Relaxed crystal structures

AcTlPo2 (R-3m), relaxed in r2SCAN+rVV10:
{"group": "R-3m", "cell": {"a": 4.855, "c": 24.507}, "sites": [["Tl", "3a", 0, 0, 0], ["Ac", "3b", 0, 0, 0.5], ["Po", "6c", 0, 0, 0.246]]}

LuAuTe2 (R-3m), relaxed in r2SCAN:
{"group": "R-3m", "cell": {"a": 4.426, "c": 25.094}, "sites": [["Au", "3a", 0, 0, 0], ["Lu", "3b", 0, 0, 0.5], ["Te", "6c", 0, 0, 0.1023]]}

CsNaAu2 (R-3m), relaxed in r2SCAN+rVV10:
{"group": "R-3m", "cell": {"a": 4.907, "c": 18.332}, "sites": [["Cs", "3a", 0, 0, 0], ["Na", "3b", 0, 0, 0.5], ["Au", "6c", 0, 0, 0.1949]]}

FrAcPo2 (R-3m), relaxed in r2SCAN+rVV10:
{"group": "R-3m", "cell": {"a": 4.959, "c": 27.724}, "sites": [["Fr", "3a", 0, 0, 0], ["Ac", "3b", 0, 0, 0.5], ["Po", "6c", 0, 0, 0.2345]]}

AcAgPo2 (R-3m), relaxed in r2SCAN+rVV10:
{"group": "R-3m", "cell": {"a": 4.796, "c": 21.161}, "sites": [["Ag", "3a", 0, 0, 0], ["Ac", "3b", 0, 0, 0.5], ["Po", "6c", 0, 0, 0.2598]]}

FrBiPo2 (R-3m), relaxed in r2SCAN+rVV10:
{"group": "R-3m", "cell": {"a": 4.685, "c": 27.758}, "sites": [["Fr", "3a", 0, 0, 0], ["Bi", "3b", 0, 0, 0.5], ["Po", "6c", 0, 0, 0.231]]}

FrAcPo2 (P63/mmc), relaxed in r2SCAN+rVV10:
{"group": "P6_3/mmc", "cell": {"a": 4.952, "c": 18.489}, "sites": [["Ac", "2a", 0, 0, 0], ["Fr", "2d", "1/3", "2/3", 0.75], ["Po", "4f", "1/3", "2/3", 0.102]]}

FrAcPo2 (Fm-3m), relaxed in r2SCAN+rVV10:
{"group": "Fm-3m", "cell": {"a": 8.651}, "sites": [["Fr", "4a", 0, 0, 0], ["Ac", "4b", 0.5, 0.5, 0.5], ["Po", "8c", 0.25, 0.25, 0.25]]}
